Relaxed crystal structures

LiCa2ZnN (P4/mmm), relaxed in r2SCAN:
{"group": "P4/mmm", "cell": {"a": 4.886, "c": 4.115}, "sites": [["Zn", "1a", 0, 0, 0], ["N", "1d", 0.5, 0.5, 0.5], ["Li", "1c", 0.5, 0.5, 0], ["Ca", "2e", 0, 0.5, 0.5]]}

La6ZnSnN2 (Fm-3m), relaxed in r2SCAN:
{"group": "Fm-3m", "cell": {"a": 10.201}, "sites": [["Zn", "4a", 0, 0, 0], ["Sn", "4b", 0.5, 0.5, 0.5], ["N", "8c", 0.25, 0.25, 0.25], ["La", "24d", 0, 0.25, 0.25]]}

Ca3SbN (P63/mmc), no spin, relaxed in r2SCAN:
{"group": "P6_3/mmc", "cell": {"a": 6.866, "c": 11.451}, "sites": [["Sb", "2a", 0, 0, 0], ["Sb", "2c", "1/3", "2/3", 0.25], ["N", "4f", "1/3", "2/3", 0.6155], ["Ca", "6g", 0.5, 0, 0], ["Ca", "6h", 0.8189, 0.6378, 0.25]]}

Ca3SbN (Pm-3m), no spin, relaxed in r2SCAN:
{"group": "Pm-3m", "cell": {"a": 4.846}, "sites": [["Sb", "1a", 0, 0, 0], ["N", "1b", 0.5, 0.5, 0.5], ["Ca", "3c", 0, 0.5, 0.5]]}
